Relaxed surfaces of ReAu11Bi6Te6Sb12 (P-3)

Miller indices refer to the conventional cell with roughly a = 9.7 Å, c = 11.6 Å. A slab's termination, or an adsorbate's site, needn't be the most stable one. Unless it was free, the lattice is the bulk crystal's, which may come from another functional.

A (10-11) slab with CO2H added as an adsorbate (22 Au, 12 Bi, 1 C, 1 H, 2 O, 2 Re, 24 Sb and 12 Te atoms), relaxed in r2SCAN with the first 54 atoms held:
76
Lattice="9.7036 0 0 4.8518 14.3849 0 0 0 26.5668" pbc="T T F"
Bi 9.399 3.122 5.833
Bi 9.365 12.752 5.842
Bi 4.57 7.909 5.868
Sb 8.04 9.296 6.053
Te 12.963 14.084 6.083
Sb 3.142 4.46 6.177
Au 6.922 6.944 7.021
Au 7.053 11.644 7.029
Au 11.743 11.723 7.027
Au 2.016 2.112 7.095
Au 7.021 2.134 7.059
Au 11.914 6.825 7.121
Bi 4.54 0.838 7.591
Sb 5.712 4.516 7.611
Bi 9.411 5.597 7.559
Bi 4.589 10.41 7.595
Sb 5.757 14.047 7.576
Te 10.502 9.326 7.716
Sb 12.106 13.116 9.444
Sb 8.447 2.264 9.481
Sb 2.417 3.495 9.542
Sb 3.673 7.121 9.45
Te 7.452 8.211 9.603
Te 8.456 11.756 9.666
Au 9.668 4.645 10.318
Au 4.852 9.476 10.34
Re 9.704 9.476 10.34
Au 4.852 14.221 10.304
Au 4.852 4.73 10.376
Au 9.739 14.306 10.362
Te 10.951 7.195 11.015
Sb 2.435 1.071 11.138
Te 11.955 10.74 11.077
Sb 6.108 2.303 11.199
Sb 7.301 5.835 11.236
Sb 6.03 11.831 11.23
Te 8.699 9.478 12.83
Bi 9.704 3.4 12.869
Sb 3.581 4.642 12.893
Bi 4.852 8.205 12.877
Bi 9.704 13.004 12.88
Sb 13.377 14.184 12.904
Au 2.441 2.211 13.7
Au 7.298 2.175 13.75
Au 2.426 7.021 13.75
Au 7.278 7.021 13.75
Au 12.114 11.831 13.801
Au 7.258 11.867 13.751
Bi 4.852 1.038 14.621
Bi 9.704 5.837 14.624
Sb 10.974 9.4 14.608
Bi 4.852 10.642 14.631
Sb 6.03 14.243 14.596
Te 5.856 4.564 14.67
Sb 8.239 1.957 16.428
Sb 7.059 7.92 16.436
Te 2.369 3.131 16.491
Sb 8.172 11.514 16.475
Sb 11.873 12.662 16.515
Te 3.377 6.661 16.66
Au 9.491 9.056 16.968
Au 14.296 13.871 16.996
Re 4.666 4.361 17.146
Au 9.357 4.36 17.081
Au 4.564 9.121 17.104
Au 9.417 13.881 17.056
Sb 2.165 0.542 17.837
Te 5.787 2.023 17.898
Sb 5.67 11.488 17.941
Sb 10.497 6.67 17.967
Sb 11.833 10.185 17.957
Te 6.873 5.563 18.056
C 3.872 4.467 19.12
O 2.749 4.83 19.45
O 4.722 4.109 20.14
H 4.218 4.241 20.961

A (10-11) slab with CO2H added as an adsorbate (22 Au, 12 Bi, 1 C, 1 H, 2 O, 2 Re, 24 Sb and 12 Te atoms), relaxed in r2SCAN with the first 54 atoms held:
76
Lattice="9.7036 0 0 4.8518 14.3849 0 0 0 26.5668" pbc="T T F"
Sb 2.248 0.508 6.134
Te 6.877 5.56 6.064
Sb 10.52 6.719 6.059
Sb 11.871 10.224 6.097
Sb 5.709 11.497 6.101
Te 5.845 2.079 6.197
Au 4.593 9.137 6.943
Au 9.433 4.404 6.969
Au 9.473 13.891 6.998
Re 4.774 4.36 7.089
Au 9.53 9.084 7.077
Au 14.364 13.895 7.053
Te 3.413 6.652 7.327
Te 2.402 3.143 7.363
Sb 8.321 1.991 7.642
Sb 7.078 7.975 7.633
Sb 8.21 11.524 7.587
Sb 11.928 12.697 7.556
Bi 4.852 1.038 9.446
Te 5.856 4.564 9.397
Bi 9.704 5.837 9.443
Bi 4.852 10.642 9.436
Sb 10.974 9.4 9.459
Sb 6.03 14.243 9.471
Au 7.298 2.175 10.317
Au 2.426 7.021 10.316
Au 7.278 7.021 10.316
Au 12.114 11.831 10.266
Au 7.258 11.867 10.316
Au 2.441 2.211 10.367
Bi 9.704 3.4 11.197
Sb 3.581 4.642 11.174
Bi 4.852 8.205 11.19
Te 8.699 9.478 11.236
Bi 9.704 13.004 11.187
Sb 13.377 14.184 11.162
Sb 7.301 5.835 12.83
Sb 6.03 11.831 12.837
Sb 2.435 1.071 12.929
Sb 6.108 2.303 12.868
Te 11.955 10.74 12.99
Te 10.951 7.195 13.052
Au 9.668 4.645 13.749
Au 4.852 4.73 13.691
Au 4.852 9.476 13.727
Re 9.704 9.476 13.727
Au 9.739 14.306 13.705
Au 4.852 14.221 13.763
Te 8.456 11.756 14.401
Sb 2.417 3.495 14.524
Te 7.452 8.211 14.464
Sb 8.447 2.264 14.586
Sb 3.673 7.121 14.616
Sb 12.106 13.116 14.623
Te 10.591 9.327 16.317
Bi 4.567 0.867 16.464
Sb 5.708 4.479 16.489
Bi 9.432 5.566 16.526
Bi 4.59 10.434 16.468
Sb 5.757 14.081 16.519
Au 2.055 2.13 17.01
Au 7.058 2.116 17.037
Au 11.938 6.784 16.96
Au 7.053 11.747 17.103
Au 11.753 11.739 17.059
Au 6.93 6.808 17.18
Sb 8.038 9.278 17.741
Sb 3.182 4.449 17.968
Te 12.99 14.067 18.028
Bi 4.56 7.909 18.198
Bi 9.387 12.834 18.248
Bi 9.426 3.111 18.261
C 9.031 9.321 19.745
O 10.174 9.033 19.967
O 8.144 9.669 20.701
H 8.612 9.636 21.554

A (10-11) slab with CO2H added as an adsorbate (22 Au, 12 Bi, 1 C, 1 H, 2 O, 2 Re, 24 Sb and 12 Te atoms), relaxed in r2SCAN with the first 54 atoms held:
76
Lattice="9.7036 0 0 4.8518 14.3849 0 0 0 26.5668" pbc="T T F"
Bi 9.399 3.122 5.833
Bi 9.365 12.752 5.842
Bi 4.57 7.909 5.868
Sb 8.04 9.296 6.053
Te 12.963 14.084 6.083
Sb 3.142 4.46 6.177
Au 6.922 6.944 7.021
Au 7.053 11.644 7.029
Au 11.743 11.723 7.027
Au 2.016 2.112 7.095
Au 7.021 2.134 7.059
Au 11.914 6.825 7.121
Bi 4.54 0.838 7.591
Sb 5.712 4.516 7.611
Bi 9.411 5.597 7.559
Bi 4.589 10.41 7.595
Sb 5.757 14.047 7.576
Te 10.502 9.326 7.716
Sb 12.106 13.116 9.444
Sb 8.447 2.264 9.481
Sb 2.417 3.495 9.542
Sb 3.673 7.121 9.45
Te 7.452 8.211 9.603
Te 8.456 11.756 9.666
Au 9.668 4.645 10.318
Au 4.852 9.476 10.34
Re 9.704 9.476 10.34
Au 4.852 14.221 10.304
Au 4.852 4.73 10.376
Au 9.739 14.306 10.362
Te 10.951 7.195 11.015
Sb 2.435 1.071 11.138
Te 11.955 10.74 11.077
Sb 6.108 2.303 11.199
Sb 7.301 5.835 11.236
Sb 6.03 11.831 11.23
Te 8.699 9.478 12.83
Bi 9.704 3.4 12.869
Sb 3.581 4.642 12.893
Bi 4.852 8.205 12.877
Bi 9.704 13.004 12.88
Sb 13.377 14.184 12.904
Au 2.441 2.211 13.7
Au 7.298 2.175 13.75
Au 2.426 7.021 13.75
Au 7.278 7.021 13.75
Au 12.114 11.831 13.801
Au 7.258 11.867 13.751
Bi 4.852 1.038 14.621
Bi 9.704 5.837 14.624
Sb 10.974 9.4 14.608
Bi 4.852 10.642 14.631
Sb 6.03 14.243 14.596
Te 5.856 4.564 14.67
Sb 8.263 1.964 16.403
Sb 7.071 7.954 16.424
Te 2.397 3.149 16.469
Sb 8.187 11.526 16.476
Sb 11.875 12.667 16.516
Te 3.404 6.685 16.658
Au 9.509 9.074 16.979
Au 14.304 13.868 16.964
Re 4.732 4.369 17.07
Au 9.41 4.357 17.071
Au 4.582 9.144 17.115
Au 9.436 13.893 17.066
Sb 2.182 0.553 17.816
Te 5.833 2.026 17.881
Sb 10.525 6.693 17.947
Te 6.936 5.572 18.002
Sb 11.847 10.204 17.969
Sb 5.692 11.507 17.958
O 4.008 4.552 19.061
O 3.481 2.439 19.658
C 3.565 3.651 19.86
H 3.241 4.067 20.829

A (10-11) slab with CO2H added as an adsorbate (22 Au, 12 Bi, 1 C, 1 H, 2 O, 2 Re, 24 Sb and 12 Te atoms), relaxed in r2SCAN with the first 54 atoms held:
76
Lattice="9.7036 0 0 4.8518 14.3849 0 0 0 26.5668" pbc="T T F"
Sb 2.248 0.508 6.134
Te 6.877 5.56 6.064
Sb 10.52 6.719 6.059
Sb 11.871 10.224 6.097
Sb 5.709 11.497 6.101
Te 5.845 2.079 6.197
Au 4.593 9.137 6.943
Au 9.433 4.404 6.969
Au 9.473 13.891 6.998
Re 4.774 4.36 7.089
Au 9.53 9.084 7.077
Au 14.364 13.895 7.053
Te 3.413 6.652 7.327
Te 2.402 3.143 7.363
Sb 8.321 1.991 7.642
Sb 7.078 7.975 7.633
Sb 8.21 11.524 7.587
Sb 11.928 12.697 7.556
Bi 4.852 1.038 9.446
Te 5.856 4.564 9.397
Bi 9.704 5.837 9.443
Bi 4.852 10.642 9.436
Sb 10.974 9.4 9.459
Sb 6.03 14.243 9.471
Au 7.298 2.175 10.317
Au 2.426 7.021 10.316
Au 7.278 7.021 10.316
Au 12.114 11.831 10.266
Au 7.258 11.867 10.316
Au 2.441 2.211 10.367
Bi 9.704 3.4 11.197
Sb 3.581 4.642 11.174
Bi 4.852 8.205 11.19
Te 8.699 9.478 11.236
Bi 9.704 13.004 11.187
Sb 13.377 14.184 11.162
Sb 7.301 5.835 12.83
Sb 6.03 11.831 12.837
Sb 2.435 1.071 12.929
Sb 6.108 2.303 12.868
Te 11.955 10.74 12.99
Te 10.951 7.195 13.052
Au 9.668 4.645 13.749
Au 4.852 4.73 13.691
Au 4.852 9.476 13.727
Re 9.704 9.476 13.727
Au 9.739 14.306 13.705
Au 4.852 14.221 13.763
Te 8.456 11.756 14.401
Sb 2.417 3.495 14.524
Te 7.452 8.211 14.464
Sb 8.447 2.264 14.586
Sb 3.673 7.121 14.616
Sb 12.106 13.116 14.623
Te 10.586 9.315 16.328
Bi 4.546 0.842 16.466
Sb 5.688 4.435 16.481
Bi 9.412 5.544 16.528
Bi 4.581 10.416 16.468
Sb 5.74 14.074 16.511
Au 11.92 6.764 16.941
Au 2.035 2.117 17.003
Au 7.039 2.083 17.034
Au 7.045 11.739 17.075
Au 11.739 11.73 17.065
Au 6.908 6.751 17.195
Sb 7.961 9.246 17.666
Sb 3.162 4.43 17.961
Te 12.976 14.052 18.03
Bi 4.541 7.867 18.184
Bi 9.406 3.087 18.258
Bi 9.369 12.813 18.252
O 8.979 9.382 19.543
O 6.83 9.447 20.099
C 8.017 9.45 20.408
H 8.347 9.513 21.455

A (10-11) slab (22 Au, 12 Bi, 2 Re, 24 Sb and 12 Te atoms), relaxed in HSE06+D4 with the first 54 atoms held:
72
Lattice="9.7036 0 0 4.8518 14.3849 0 0 0 26.5668" pbc="T T F"
Bi 9.399 3.122 5.833
Bi 9.365 12.752 5.842
Bi 4.57 7.909 5.868
Sb 8.04 9.296 6.053
Te 12.963 14.084 6.083
Sb 3.142 4.46 6.177
Au 6.922 6.944 7.021
Au 7.053 11.644 7.029
Au 11.743 11.723 7.027
Au 2.016 2.112 7.095
Au 7.021 2.134 7.059
Au 11.914 6.825 7.121
Bi 4.54 0.838 7.591
Sb 5.712 4.516 7.611
Bi 9.411 5.597 7.559
Bi 4.589 10.41 7.595
Sb 5.757 14.047 7.576
Te 10.502 9.326 7.716
Sb 12.106 13.116 9.444
Sb 8.447 2.264 9.481
Sb 2.417 3.495 9.542
Sb 3.673 7.121 9.45
Te 7.452 8.211 9.603
Te 8.456 11.756 9.666
Au 9.668 4.645 10.318
Au 4.852 9.476 10.34
Re 9.704 9.476 10.34
Au 4.852 14.221 10.304
Au 4.852 4.73 10.376
Au 9.739 14.306 10.362
Te 10.951 7.195 11.015
Sb 2.435 1.071 11.138
Te 11.955 10.74 11.077
Sb 6.108 2.303 11.199
Sb 7.301 5.835 11.236
Sb 6.03 11.831 11.23
Te 8.699 9.478 12.83
Bi 9.704 3.4 12.869
Sb 3.581 4.642 12.893
Bi 4.852 8.205 12.877
Bi 9.704 13.004 12.88
Sb 13.377 14.184 12.904
Au 2.441 2.211 13.7
Au 7.298 2.175 13.75
Au 2.426 7.021 13.75
Au 7.278 7.021 13.75
Au 12.114 11.831 13.801
Au 7.258 11.867 13.751
Bi 4.852 1.038 14.621
Bi 9.704 5.837 14.624
Sb 10.974 9.4 14.608
Bi 4.852 10.642 14.631
Sb 6.03 14.243 14.596
Te 5.856 4.564 14.67
Sb 8.158 1.918 16.373
Te 2.338 3.109 16.438
Sb 6.926 7.871 16.357
Sb 8.093 11.436 16.379
Sb 11.794 12.61 16.424
Te 3.277 6.528 16.527
Re 4.655 4.296 16.883
Au 4.44 8.953 16.947
Au 9.335 8.98 16.882
Au 9.394 13.774 16.945
Au 14.151 13.837 16.924
Au 9.175 4.317 16.995
Sb 2.12 0.421 17.54
Sb 11.74 10.05 17.722
Sb 5.499 11.383 17.72
Te 5.703 2.024 17.798
Sb 10.361 6.592 17.788
Te 6.704 5.526 17.959
